Relaxed surfaces of CoFe7Mo12O48 (P1)

Miller indices refer to the conventional cell with roughly a = 12.8 Å, b = 9.3 Å, c = 9.4 Å, alpha = 90.0°, beta = 90.0°, gamma = 90.0°. A slab's termination, or an adsorbate's site, needn't be the most stable one. Unless it was free, the lattice is the bulk crystal's, which may come from another functional.

A (100) slab (CoFe7Mo12O48, net moment 5 μB), relaxed in r2SCAN+U with the first 36 atoms held:
68
Lattice="9.1443 0 0 0.0103 9.3495 0 0 0 27.3301" pbc="T T F"
Mo 0.197 6.977 10.287
Mo 8.865 2.337 10.487
O 3.088 4.049 10.638
O 6.527 8.662 10.875
O 7.596 3.331 11.196
O 8.32 6.009 11.339
O 0.953 8.225 11.279
O 0.641 1.596 11.802
O 3.791 8.41 11.814
Fe 2.181 0.267 11.929
Fe 6.771 4.969 11.988
Mo 3.513 3.569 12.279
Mo 5.498 8.26 12.252
O 3.289 1.828 12.482
O 5.217 3.899 12.566
O 5.869 6.604 12.724
O 2.537 4.472 13.443
O 5.839 0.013 13.576
O 7.677 4.675 13.705
O 1.884 9.067 13.799
O 7.645 1.932 14.56
O 8.326 8.602 14.654
O 1.018 6.443 14.783
Mo 8.071 3.576 15.022
Mo 0.862 8.195 14.956
Fe 6.758 0.3 15.29
Fe 2.204 4.951 15.343
O 0.655 3.68 15.389
O 3.684 6.348 15.46
O 5.172 1.273 15.949
O 3.539 3.609 15.896
O 6.017 7.949 16.004
O 7.113 3.989 16.443
O 1.28 8.652 16.603
Mo 4.717 7.016 16.732
Mo 4.182 2.34 16.94
O 3.02 0.213 7.281
O 6.371 4.939 7.564
O 3.068 2.904 8.147
O 3.658 5.446 8.324
O 5.71 7.617 8.327
Mo 3.524 1.198 8.551
Mo 5.396 5.846 8.604
O 5.32 0.978 8.784
Co 2.312 4.366 8.987
O 8.353 7.75 9.048
Fe 6.751 9.057 9.033
O 8.104 1.12 9.446
O 0.779 3.342 9.485
O 1.385 5.935 9.494
O 2.631 0.738 10.022
O 5.835 5.441 10.28
O 7.673 0.773 17.014
O 1.741 5.341 17.252
O 2.935 1.374 17.743
O 3.749 8.09 17.748
O 5.435 5.773 17.78
O 5.18 3.087 18.186
Fe 6.776 4.392 18.259
Fe 2.044 9.037 18.296
O 8.228 5.631 18.562
Mo 8.04 1.168 18.714
Mo 0.89 5.774 18.76
O 0.618 0.733 19.038
O 7.76 2.934 19.016
O 1.422 7.448 19.187
O 7.026 0.256 19.711
O 1.397 4.724 19.976

A (100) slab (CoFe7Mo12O48, net moment 9 μB), relaxed in r2SCAN+U with the first 36 atoms held:
68
Lattice="9.1443 0 0 0.0103 9.3495 0 0 0 27.3301" pbc="T T F"
Mo 0.197 6.977 9.066
Mo 8.865 2.337 9.267
O 3.088 4.049 9.417
O 6.527 8.662 9.655
O 7.596 3.331 9.975
O 8.32 6.009 10.118
O 0.953 8.225 10.059
O 0.641 1.596 10.582
O 3.791 8.41 10.594
Fe 2.181 0.267 10.709
Fe 6.771 4.969 10.768
Mo 5.498 8.26 11.032
Mo 3.513 3.569 11.058
O 3.289 1.828 11.262
O 5.217 3.899 11.346
O 5.869 6.604 11.504
O 2.537 4.472 12.222
O 5.839 0.013 12.356
O 7.677 4.675 12.485
O 1.884 9.067 12.578
O 7.645 1.932 13.339
O 8.326 8.602 13.434
O 1.018 6.443 13.563
Mo 0.862 8.195 13.736
Mo 8.071 3.576 13.802
Fe 6.758 0.3 14.07
Fe 2.204 4.951 14.122
O 0.655 3.68 14.169
O 3.684 6.348 14.239
O 5.172 1.273 14.729
O 3.539 3.609 14.676
O 6.017 7.949 14.783
O 7.113 3.989 15.223
O 1.28 8.652 15.383
Mo 4.717 7.016 15.512
Mo 4.182 2.34 15.719
O 3.044 0.136 6.075
O 6.512 5 6.348
O 3.007 2.884 6.848
O 3.786 5.503 6.999
O 5.769 7.685 7.064
Mo 3.51 1.181 7.31
Mo 5.498 5.909 7.351
O 5.292 1.016 7.582
Co 2.388 4.4 7.69
O 8.354 7.757 7.843
Fe 6.773 9.107 7.827
O 8.106 1.123 8.196
O 1.387 5.958 8.22
O 0.734 3.355 8.275
O 2.617 0.745 8.781
O 5.855 5.491 9.048
O 7.672 0.773 15.794
O 1.741 5.343 16.03
O 2.935 1.375 16.523
O 3.75 8.091 16.527
O 5.435 5.774 16.56
O 5.183 3.087 16.961
Fe 6.782 4.395 17.037
Fe 2.044 9.038 17.077
O 8.229 5.633 17.34
Mo 8.039 1.167 17.494
Mo 0.892 5.777 17.539
O 0.617 0.734 17.817
O 7.756 2.932 17.797
O 1.425 7.451 17.967
O 7.025 0.255 18.49
O 1.398 4.726 18.754

A (100) slab (CoFe7Mo12O48, net moment 9 μB), relaxed in r2SCAN+U with the first 20 atoms held:
68
Lattice="9.1443 0 0 0.0103 9.3495 0 0 0 27.3301" pbc="T T F"
O 3.044 0.136 6.076
O 6.512 5 6.348
O 3.007 2.884 6.848
O 3.786 5.503 7
O 5.769 7.685 7.064
Mo 3.51 1.181 7.31
Mo 5.498 5.909 7.351
O 5.292 1.016 7.582
Co 2.388 4.4 7.69
O 8.354 7.757 7.843
Fe 6.773 9.107 7.828
O 8.106 1.123 8.197
O 1.387 5.958 8.22
O 0.734 3.355 8.276
O 2.617 0.745 8.781
O 5.855 5.491 9.048
Mo 0.197 6.977 9.067
Mo 8.865 2.337 9.267
O 3.088 4.049 9.418
O 6.527 8.662 9.655
O 7.588 3.318 9.974
O 8.349 5.997 10.128
O 1.012 8.186 10.057
O 0.666 1.589 10.569
O 3.804 8.386 10.64
Fe 2.203 0.288 10.659
Fe 6.76 4.977 10.699
Mo 3.54 3.562 11.069
Mo 5.507 8.246 11.07
O 3.317 1.824 11.276
O 5.249 3.876 11.32
O 5.896 6.605 11.555
O 2.646 4.467 12.29
O 7.742 4.652 12.392
O 5.831 9.327 12.411
O 1.836 9.081 12.529
O 7.569 1.929 13.294
O 8.298 8.545 13.433
O 1.088 6.438 13.499
Mo 8.098 3.553 13.703
Mo 0.852 8.174 13.676
O 0.682 3.595 14.044
Fe 6.755 0.285 14.147
Fe 2.204 4.914 14.21
O 3.72 6.255 14.472
O 5.157 1.258 14.831
O 3.403 3.488 14.87
O 6.003 7.949 14.915
O 7.181 4.115 15.125
O 1.309 8.655 15.322
Mo 4.743 7.005 15.707
O 7.732 0.778 15.77
Mo 4.2 2.289 15.889
O 1.592 5.297 16.034
O 5.476 5.778 16.749
O 3.748 8.066 16.699
O 3.014 1.31 16.761
O 5.279 3.088 17.032
Fe 6.843 4.383 16.979
Fe 2.014 8.986 17.073
O 8.186 5.667 17.449
Mo 8.064 1.177 17.481
Mo 0.847 5.748 17.593
O 7.893 2.958 17.715
O 0.601 0.667 17.852
O 1.402 7.415 17.987
O 6.965 0.352 18.464
O 1.385 4.69 18.79

A (100) slab with H2O added as an adsorbate (CoFe7H2Mo12O49, net moment 9 μB), relaxed in r2SCAN+U with the first 20 atoms held:
71
Lattice="9.1443 0 0 0.0103 9.3495 0 0 0 27.3301" pbc="T T F"
O 1.398 4.726 6.076
O 7.025 0.255 6.34
O 1.425 7.451 6.863
O 0.617 0.734 7.013
O 7.756 2.932 7.033
Mo 8.039 1.167 7.336
Mo 0.892 5.777 7.291
O 8.229 5.633 7.49
Fe 6.782 4.395 7.792
Fe 2.044 9.038 7.753
O 5.183 3.087 7.869
O 2.935 1.375 8.306
O 5.435 5.774 8.27
O 3.75 8.091 8.302
O 1.741 5.343 8.8
O 7.672 0.773 9.036
Mo 4.182 2.34 9.11
Mo 4.717 7.016 9.318
O 1.28 8.652 9.447
O 7.113 3.989 9.607
O 5.169 1.3 10.137
O 3.45 3.571 10.134
O 5.998 7.958 10.06
O 3.699 6.325 10.587
Fe 6.762 0.317 10.726
O 0.626 3.703 10.747
Fe 2.189 4.979 10.691
Mo 8.047 3.579 11.082
Mo 0.835 8.223 11.111
O 1.072 6.492 11.363
O 8.283 8.557 11.36
O 7.637 1.939 11.542
O 1.762 9.228 12.218
O 7.648 4.645 12.421
O 5.894 9.332 12.487
O 2.625 4.496 12.576
O 5.958 6.571 13.343
O 3.265 1.828 13.527
O 5.215 3.907 13.688
Mo 5.383 8.191 13.715
Mo 3.494 3.559 13.786
O 3.632 8.291 13.873
Fe 2.125 0.271 14.128
Fe 6.858 4.975 14.219
O 0.61 1.582 14.365
O 0.645 8.313 14.605
O 8.659 5.807 14.873
O 7.572 3.308 14.986
O 6.135 8.619 15.265
O 2.875 4.008 15.39
Mo 8.748 2.196 15.682
Mo 0.408 7.025 15.788
O 5.97 5.475 15.885
O 2.768 0.652 15.974
O 2.287 7.073 16.009
O 7.909 0.948 16.624
H 2.736 6.558 16.711
O 0.672 2.989 16.807
O 8.451 7.726 16.976
Fe 6.716 8.854 17.047
Co 2.241 4.141 17.202
O 0.882 5.484 17.408
O 5.255 0.723 17.538
Mo 3.484 1.001 17.563
Mo 5.441 5.721 17.569
O 3.653 5.474 17.684
O 3.119 2.747 18.009
O 5.891 7.418 18.005
H 0.933 5.965 18.245
O 6.231 4.62 18.577
O 2.789 9.32 18.698

A (100) slab with H2O added as an adsorbate (CoFe7H2Mo12O49, net moment 9 μB), relaxed in r2SCAN+U with the first 20 atoms held:
71
Lattice="9.1443 0 0 0.0103 9.3495 0 0 0 27.3301" pbc="T T F"
O 1.398 4.726 6.076
O 7.025 0.255 6.34
O 1.425 7.451 6.863
O 0.617 0.734 7.013
O 7.756 2.932 7.033
Mo 8.039 1.167 7.336
Mo 0.892 5.777 7.291
O 8.229 5.633 7.49
Fe 6.782 4.395 7.792
Fe 2.044 9.038 7.753
O 5.183 3.087 7.869
O 2.935 1.375 8.306
O 5.435 5.774 8.27
O 3.75 8.091 8.302
O 1.741 5.343 8.8
O 7.672 0.773 9.036
Mo 4.182 2.34 9.11
Mo 4.717 7.016 9.318
O 1.28 8.652 9.447
O 7.113 3.989 9.607
O 6.019 7.945 10.042
O 5.177 1.289 10.105
O 3.46 3.562 10.16
O 3.695 6.323 10.588
Fe 6.773 0.31 10.707
O 0.639 3.66 10.706
Fe 2.187 4.96 10.695
Mo 8.062 3.564 11.063
Mo 0.852 8.214 11.121
O 1.039 6.475 11.327
O 8.309 8.594 11.406
O 7.621 1.935 11.546
O 1.826 9.123 12.275
O 5.76 0.003 12.389
O 7.694 4.664 12.376
O 2.531 4.466 12.61
O 5.956 6.619 13.253
O 5.22 3.898 13.452
O 3.265 1.805 13.591
Mo 5.459 8.243 13.7
Mo 3.517 3.554 13.757
Fe 6.758 4.956 14.107
O 3.75 8.32 14.121
Fe 2.18 0.263 14.192
O 0.598 1.517 14.423
O 0.996 8.122 14.741
O 8.401 5.889 14.786
O 7.502 3.268 14.894
O 6.455 8.774 15.084
O 3.127 4.034 15.401
Mo 8.768 2.316 15.67
O 5.83 5.529 15.737
Mo 0.238 6.937 15.795
O 2.649 0.587 16.092
O 0.65 3.38 16.599
O 1.476 5.985 16.652
O 8.046 1.127 16.79
Fe 6.737 9.059 16.935
O 8.331 7.748 16.957
Co 2.352 4.379 17.219
O 5.297 0.982 17.302
Mo 5.565 5.866 17.467
Mo 3.518 1.096 17.558
O 5.731 7.652 17.74
O 3.92 5.344 17.89
O 2.984 2.787 17.96
O 6.731 5.02 18.38
O 3.065 0.092 18.837
H 0.34 4.756 18.884
O 1.293 4.702 19.051
H 1.419 3.923 19.603

A (100) slab with H2O added as an adsorbate (CoFe7H2Mo12O49, net moment 9 μB), relaxed in r2SCAN+U with the first 20 atoms held:
71
Lattice="9.1443 0 0 0.0103 9.3495 0 0 0 27.3301" pbc="T T F"
O 3.044 0.136 6.076
O 6.512 5 6.348
O 3.007 2.884 6.848
O 3.786 5.503 7
O 5.769 7.685 7.064
Mo 3.51 1.181 7.31
Mo 5.498 5.909 7.351
O 5.292 1.016 7.582
Co 2.388 4.4 7.69
O 8.354 7.757 7.843
Fe 6.773 9.107 7.828
O 8.106 1.123 8.197
O 1.387 5.958 8.22
O 0.734 3.355 8.276
O 2.617 0.745 8.781
O 5.855 5.491 9.048
Mo 0.197 6.977 9.067
Mo 8.865 2.337 9.267
O 3.088 4.049 9.418
O 6.527 8.662 9.655
O 7.584 3.314 9.974
O 8.346 5.992 10.118
O 1.01 8.182 10.066
O 0.663 1.586 10.57
O 3.801 8.385 10.64
Fe 2.198 0.284 10.676
Fe 6.756 4.974 10.697
Mo 3.531 3.57 11.069
Mo 5.505 8.243 11.065
O 3.309 1.832 11.281
O 5.239 3.891 11.335
O 5.898 6.606 11.555
O 2.607 4.49 12.255
O 7.754 4.661 12.384
O 5.839 9.332 12.397
O 1.872 9.099 12.571
O 7.578 1.933 13.266
O 8.337 8.581 13.463
O 1.105 6.467 13.565
Mo 8.1 3.555 13.69
Mo 0.889 8.211 13.741
Fe 6.768 0.284 14.116
O 0.679 3.61 14.054
Fe 2.214 4.928 14.182
O 3.766 6.233 14.42
O 3.446 3.486 14.739
O 5.15 1.219 14.813
O 6.048 7.932 14.881
O 7.154 4.099 15.103
O 1.324 8.679 15.389
Mo 4.77 7 15.658
O 7.715 0.82 15.754
Mo 4.181 2.296 15.81
O 1.687 5.242 16.053
O 3.764 8.084 16.598
O 2.939 1.376 16.666
O 5.485 5.797 16.757
Fe 6.822 4.379 16.947
O 5.242 3.094 16.978
Fe 2.047 9.033 17.212
O 8.22 5.629 17.381
Mo 7.973 1.163 17.48
Mo 0.876 5.704 17.574
O 7.833 2.941 17.739
O 0.479 0.602 17.894
O 1.426 7.361 18
O 6.783 0.348 18.391
O 1.368 4.655 18.803
H 4.102 0.075 18.877
O 3.172 9.255 19.034
H 3.123 8.417 19.512

A (100) slab with H2O added as an adsorbate (CoFe7H2Mo12O49, net moment 9 μB), relaxed in r2SCAN+U with the first 20 atoms held:
71
Lattice="9.1443 0 0 0.0103 9.3495 0 0 0 27.3301" pbc="T T F"
O 3.044 0.136 6.076
O 6.512 5 6.348
O 3.007 2.884 6.848
O 3.786 5.503 7
O 5.769 7.685 7.064
Mo 3.51 1.181 7.31
Mo 5.498 5.909 7.351
O 5.292 1.016 7.582
Co 2.388 4.4 7.69
O 8.354 7.757 7.843
Fe 6.773 9.107 7.828
O 8.106 1.123 8.197
O 1.387 5.958 8.22
O 0.734 3.355 8.276
O 2.617 0.745 8.781
O 5.855 5.491 9.048
Mo 0.197 6.977 9.067
Mo 8.865 2.337 9.267
O 3.088 4.049 9.418
O 6.527 8.662 9.655
O 7.561 3.307 9.935
O 8.35 5.994 10.127
O 1.023 8.181 10.056
O 0.66 1.588 10.575
Fe 2.212 0.291 10.658
Fe 6.756 4.966 10.693
O 3.833 8.41 10.694
Mo 3.51 3.58 11.083
Mo 5.545 8.262 11.097
O 3.317 1.838 11.275
O 5.211 3.925 11.351
O 5.945 6.62 11.573
O 2.573 4.455 12.3
O 7.768 4.511 12.326
O 5.918 0.013 12.409
O 1.847 9.101 12.533
O 8.322 8.657 13.491
O 1.102 6.51 13.621
Mo 0.869 8.253 13.723
O 7.428 2.05 13.802
Mo 8.015 3.718 13.86
Fe 6.706 0.242 14.242
O 0.599 3.742 14.209
Fe 2.2 4.905 14.245
O 3.79 6.107 14.445
O 4.958 1.041 14.774
O 3.31 3.365 14.841
O 6.026 7.803 14.824
O 7.078 4.671 15.029
O 1.331 8.824 15.34
Mo 4.757 6.938 15.674
Mo 4.203 2.218 15.839
O 7.432 0.435 16.071
O 1.773 5.366 16.127
O 3.749 8.094 16.532
O 5.471 3.043 16.728
O 8.276 3.085 16.9
O 5.433 5.833 16.897
O 3.12 1.354 16.961
Fe 6.918 4.55 16.988
Fe 2.075 9.061 17.085
Mo 8.134 1.377 17.411
O 8.305 5.819 17.415
Mo 0.952 5.84 17.635
O 0.601 0.725 17.825
O 1.527 7.504 18.046
O 7.115 1.38 18.791
O 1.407 4.779 18.87
O 6.547 4.076 19.018
H 6.639 3.101 19.126
H 5.645 4.294 19.277

A (100) slab with NH3 added as an adsorbate (CoFe7H3Mo12NO48, net moment 9 μB), relaxed in r2SCAN+U with the first 20 atoms held:
72
Lattice="9.1443 0 0 0.0103 9.3495 0 0 0 27.3301" pbc="T T F"
O 1.398 4.726 6.076
O 7.025 0.255 6.34
O 1.425 7.451 6.863
O 0.617 0.734 7.013
O 7.756 2.932 7.033
Mo 8.039 1.167 7.336
Mo 0.892 5.777 7.291
O 8.229 5.633 7.49
Fe 6.782 4.395 7.792
Fe 2.044 9.038 7.753
O 5.183 3.087 7.869
O 2.935 1.375 8.306
O 5.435 5.774 8.27
O 3.75 8.091 8.302
O 1.741 5.343 8.8
O 7.672 0.773 9.036
Mo 4.182 2.34 9.11
Mo 4.717 7.016 9.318
O 1.28 8.652 9.447
O 7.113 3.989 9.607
O 6.019 7.944 10.041
O 5.177 1.291 10.108
O 3.458 3.563 10.155
O 3.699 6.322 10.59
Fe 6.773 0.31 10.706
O 0.634 3.672 10.713
Fe 2.188 4.963 10.698
Mo 8.057 3.565 11.066
Mo 0.852 8.221 11.124
O 1.053 6.485 11.339
O 8.305 8.587 11.401
O 7.625 1.932 11.546
O 1.811 9.147 12.278
O 7.677 4.658 12.381
O 5.776 9.345 12.391
O 2.531 4.459 12.607
O 5.97 6.622 13.301
O 5.212 3.914 13.492
O 3.285 1.802 13.6
Mo 5.45 8.248 13.709
Mo 3.508 3.557 13.772
Fe 6.764 4.95 14.128
O 3.732 8.301 14.094
Fe 2.192 0.272 14.198
O 0.644 1.549 14.468
O 0.977 8.154 14.744
O 8.422 5.887 14.775
O 7.52 3.259 14.896
O 6.409 8.805 15.108
O 3.083 4.036 15.402
Mo 8.781 2.326 15.7
O 5.878 5.484 15.793
Mo 0.243 6.945 15.788
O 2.712 0.558 16.099
O 1.498 6.016 16.638
O 0.627 3.401 16.658
O 8.06 1.116 16.795
O 8.325 7.735 16.96
Fe 6.745 9.052 16.954
Co 2.329 4.374 17.263
O 5.324 0.972 17.384
Mo 5.571 5.857 17.509
Mo 3.537 1.077 17.583
O 5.732 7.645 17.759
O 3.917 5.351 17.92
O 3.015 2.775 17.954
O 6.71 5.034 18.475
O 3.044 0.081 18.859
H 0.327 4.78 18.965
N 1.336 4.787 19.084
H 1.619 5.703 19.413
H 1.586 4.101 19.786

A (100) slab with NH3 added as an adsorbate (CoFe7H3Mo12NO48, net moment 9 μB), relaxed in r2SCAN+U with the first 20 atoms held:
72
Lattice="9.1443 0 0 0.0103 9.3495 0 0 0 27.3301" pbc="T T F"
O 3.044 0.136 6.076
O 6.512 5 6.348
O 3.007 2.884 6.848
O 3.786 5.503 7
O 5.769 7.685 7.064
Mo 3.51 1.181 7.31
Mo 5.498 5.909 7.351
O 5.292 1.016 7.582
Co 2.388 4.4 7.69
O 8.354 7.757 7.843
Fe 6.773 9.107 7.828
O 8.106 1.123 8.197
O 1.387 5.958 8.22
O 0.734 3.355 8.276
O 2.617 0.745 8.781
O 5.855 5.491 9.048
Mo 0.197 6.977 9.067
Mo 8.865 2.337 9.267
O 3.088 4.049 9.418
O 6.527 8.662 9.655
O 7.629 3.341 10.013
O 1.029 8.184 10.036
O 8.364 6.009 10.168
Fe 2.205 0.3 10.65
O 0.675 1.591 10.555
Fe 6.777 4.992 10.738
O 3.807 8.417 10.7
Mo 3.569 3.545 11.052
Mo 5.522 8.269 11.083
O 5.283 3.823 11.249
O 3.328 1.813 11.279
O 5.89 6.623 11.564
O 2.749 4.473 12.305
O 5.909 0.022 12.385
O 1.726 9.187 12.509
O 7.498 4.64 12.573
O 7.708 1.867 13.422
O 1.282 6.506 13.435
O 8.287 8.428 13.577
Mo 0.885 8.197 13.689
Mo 8.085 3.545 13.82
O 0.684 3.699 13.887
Fe 6.773 0.288 14.17
Fe 2.233 4.884 14.187
O 3.909 5.891 14.605
O 5.278 1.496 14.741
O 5.719 8.097 14.824
O 3.072 3.26 14.973
O 1.45 8.698 15.298
O 7.424 3.954 15.41
Mo 4.828 6.892 15.742
O 7.632 0.528 15.923
Mo 4.196 2.267 15.89
O 1.484 5.427 15.937
O 5.957 5.933 16.688
O 3.698 7.687 16.844
O 3.349 1.039 16.859
O 5.131 3.293 16.962
Fe 2.11 8.91 17.075
Fe 6.898 4.267 17.319
Mo 8.116 0.907 17.598
Mo 1.059 5.701 17.637
O 0.763 0.769 17.734
O 8.494 5.219 17.892
O 7.603 2.577 17.996
O 1.263 7.455 18.005
O 2.104 4.794 18.63
O 7.37 9.174 18.664
H 4.964 4.687 19.134
N 5.976 4.729 19.216
H 6.238 5.663 19.512
H 6.265 4.071 19.932

A (100) slab with NH3 added as an adsorbate (CoFe7H3Mo12NO48, net moment 9 μB), relaxed in r2SCAN+U with the first 20 atoms held:
72
Lattice="9.1443 0 0 0.0103 9.3495 0 0 0 27.3301" pbc="T T F"
O 3.044 0.136 6.076
O 6.512 5 6.348
O 3.007 2.884 6.848
O 3.786 5.503 7
O 5.769 7.685 7.064
Mo 3.51 1.181 7.31
Mo 5.498 5.909 7.351
O 5.292 1.016 7.582
Co 2.388 4.4 7.69
O 8.354 7.757 7.843
Fe 6.773 9.107 7.828
O 8.106 1.123 8.197
O 1.387 5.958 8.22
O 0.734 3.355 8.276
O 2.617 0.745 8.781
O 5.855 5.491 9.048
Mo 0.197 6.977 9.067
Mo 8.865 2.337 9.267
O 3.088 4.049 9.418
O 6.527 8.662 9.655
O 7.584 3.314 9.973
O 8.345 5.993 10.119
O 1.011 8.182 10.065
O 0.661 1.586 10.571
O 3.803 8.391 10.642
Fe 2.197 0.286 10.68
Fe 6.757 4.973 10.697
Mo 3.53 3.576 11.071
Mo 5.506 8.243 11.066
O 3.3 1.84 11.288
O 5.239 3.89 11.334
O 5.895 6.605 11.554
O 2.608 4.51 12.248
O 7.752 4.658 12.385
O 5.844 9.328 12.401
O 1.871 9.098 12.57
O 7.588 1.929 13.269
O 8.336 8.584 13.476
O 1.092 6.463 13.56
Mo 8.106 3.553 13.69
Mo 0.889 8.21 13.744
O 0.686 3.608 14.048
Fe 6.77 0.284 14.121
Fe 2.209 4.942 14.176
O 3.733 6.281 14.451
O 3.483 3.525 14.702
O 5.15 1.225 14.798
O 6.04 7.94 14.896
O 7.162 4.09 15.107
O 1.335 8.668 15.387
Mo 4.763 7.019 15.684
O 7.704 0.813 15.774
Mo 4.173 2.312 15.777
O 1.674 5.217 16.056
O 2.895 1.411 16.589
O 3.786 8.106 16.657
O 5.478 5.79 16.756
Fe 6.806 4.368 16.946
O 5.223 3.084 16.978
Fe 2.062 9.035 17.232
O 8.211 5.61 17.389
Mo 7.975 1.163 17.495
Mo 0.866 5.688 17.573
O 7.811 2.937 17.764
O 0.492 0.635 17.912
O 1.393 7.354 17.976
O 6.816 0.334 18.43
O 1.367 4.646 18.811
H 4.114 0.085 18.936
N 3.106 0.087 19.071
H 2.835 0.994 19.437
H 2.884 8.728 19.759

A (100) slab with NH3 added as an adsorbate (CoFe7H3Mo12NO48, net moment 9 μB), relaxed in r2SCAN+U with the first 20 atoms held:
72
Lattice="9.1443 0 0 0.0103 9.3495 0 0 0 27.3301" pbc="T T F"
O 1.398 4.726 6.076
O 7.025 0.255 6.34
O 1.425 7.451 6.863
O 0.617 0.734 7.013
O 7.756 2.932 7.033
Mo 8.039 1.167 7.336
Mo 0.892 5.777 7.291
O 8.229 5.633 7.49
Fe 6.782 4.395 7.792
Fe 2.044 9.038 7.753
O 5.183 3.087 7.869
O 2.935 1.375 8.306
O 5.435 5.774 8.27
O 3.75 8.091 8.302
O 1.741 5.343 8.8
O 7.672 0.773 9.036
Mo 4.182 2.34 9.11
Mo 4.717 7.016 9.318
O 1.28 8.652 9.447
O 7.113 3.989 9.607
O 6.023 7.945 10.028
O 5.173 1.295 10.115
O 3.459 3.573 10.137
O 3.688 6.34 10.59
Fe 6.764 0.313 10.703
O 0.631 3.67 10.738
Fe 2.185 4.967 10.679
Mo 8.049 3.572 11.08
Mo 0.828 8.198 11.121
O 1.02 6.458 11.32
O 8.283 8.569 11.382
O 7.609 1.937 11.553
O 1.738 9.072 12.348
O 7.679 4.661 12.401
O 5.719 9.319 12.355
O 2.672 4.45 12.543
O 5.878 6.586 13.259
O 3.322 1.75 13.494
O 5.323 3.827 13.573
Mo 3.598 3.489 13.693
Mo 5.368 8.216 13.663
O 3.652 8.256 14.072
Fe 2.199 0.267 14.247
Fe 6.822 5.042 14.181
O 0.655 1.524 14.378
O 8.31 6.247 14.708
O 7.767 3.49 15.03
O 1.061 8.209 15.116
O 6.269 8.809 15.073
O 3.063 3.951 15.303
Mo 8.856 2.264 15.69
O 5.84 5.558 15.814
Mo 0.123 7.009 15.999
O 2.857 0.777 16.091
O 8.004 1.02 16.614
O 0.963 5.52 16.616
O 0.832 2.952 16.83
Fe 6.6 9.083 16.914
Co 2.297 4.332 17.017
O 7.964 7.654 17.03
O 5.411 1.17 17.443
Mo 5.283 6.037 17.446
Mo 3.633 1.337 17.595
O 3.533 5.693 17.596
O 5.408 7.821 17.709
H 2.277 7.417 17.873
N 1.314 7.741 17.88
O 3.219 3.057 17.995
H 1.339 8.737 18.063
O 6.153 5.183 18.62
H 0.874 7.31 18.685
O 3.08 0.382 18.881

A (100) slab with NH3 added as an adsorbate (CoFe7H3Mo12NO48, net moment 7 μB), relaxed in r2SCAN+U with the first 20 atoms held:
72
Lattice="9.1443 0 0 0.0103 9.3495 0 0 0 27.3301" pbc="T T F"
O 1.398 4.726 6.076
O 7.025 0.255 6.34
O 1.425 7.451 6.863
O 0.617 0.734 7.013
O 7.756 2.932 7.033
Mo 8.039 1.167 7.336
Mo 0.892 5.777 7.291
O 8.229 5.633 7.49
Fe 6.782 4.395 7.792
Fe 2.044 9.038 7.753
O 5.183 3.087 7.869
O 2.935 1.375 8.306
O 5.435 5.774 8.27
O 3.75 8.091 8.302
O 1.741 5.343 8.8
O 7.672 0.773 9.036
Mo 4.182 2.34 9.11
Mo 4.717 7.016 9.318
O 1.28 8.652 9.447
O 7.113 3.989 9.607
O 6.019 7.945 10.042
O 5.179 1.289 10.101
O 3.456 3.559 10.164
O 3.702 6.317 10.59
Fe 6.775 0.311 10.708
O 0.639 3.684 10.727
Fe 2.193 4.961 10.712
Mo 8.057 3.567 11.066
Mo 0.861 8.231 11.123
O 1.075 6.498 11.355
O 8.315 8.595 11.407
O 7.626 1.934 11.546
O 1.845 9.191 12.231
O 5.758 0.007 12.388
O 7.658 4.667 12.365
O 2.531 4.463 12.652
O 5.919 6.623 13.238
O 5.204 3.919 13.504
O 3.325 1.799 13.574
Mo 5.44 8.245 13.694
Mo 3.512 3.548 13.804
Fe 2.187 0.301 14.143
Fe 6.756 4.98 14.116
O 3.725 8.326 14.108
O 0.703 1.651 14.456
O 0.881 8.281 14.614
O 8.391 5.946 14.711
O 7.532 3.3 14.882
O 6.447 8.753 15.08
O 3.113 3.934 15.48
Mo 8.802 2.381 15.688
O 5.854 5.528 15.746
Mo 0.233 7.032 15.681
O 2.701 0.567 16.101
O 1.555 6.163 16.419
O 0.626 3.464 16.658
O 8.078 1.141 16.751
Fe 6.824 9.009 16.918
O 8.377 7.766 16.955
Co 2.277 4.477 17.166
O 5.335 0.929 17.306
Mo 5.548 5.867 17.476
Mo 3.582 0.928 17.582
O 5.774 7.654 17.75
O 3.892 5.391 17.86
O 3.055 2.653 18.155
O 6.652 4.986 18.426
H 0.498 4.822 18.743
O 3.179 9.154 18.763
N 1.508 4.727 18.85
H 2.587 2.902 18.97
H 1.867 5.604 19.227
